Relaxed point defects in Er2Sm3PbPt2 (I-42m)

Each is one defect in a periodic cell, named by the atoms that it adds and removes. Nearby atoms may have rearranged, and its site needn't be the most stable one. Unless it was free, the lattice is the bulk crystal's, which may come from another functional.

One interstitial H atom (Er4HPb2Pt4Sm6), relaxed in r2SCAN with the lattice free:
17
Lattice="-7.8773 0 0 0 -7.8773 0 11.816 11.8159 6.8108" pbc="T T T"
Pb -3.937 -7.8 0.006
H 0.001 -7.8 0.006
Pb 0.001 -3.861 0.006
Sm -2.695 -5.104 1.541
Sm -5.18 -2.619 1.541
Er -1.208 -1.132 1.556
Er 1.21 1.286 1.556
Pt 1.086 -1.008 3.384
Sm 3.94 0.077 3.411
Pt -1.084 1.162 3.384
Pt 2.855 2.931 3.438
Sm 0.001 4.016 3.411
Pt 5.025 5.101 3.438
Sm 9.121 1.32 5.281
Er 5.149 2.807 5.267
Er 2.731 5.225 5.267
Sm 6.636 6.712 5.282
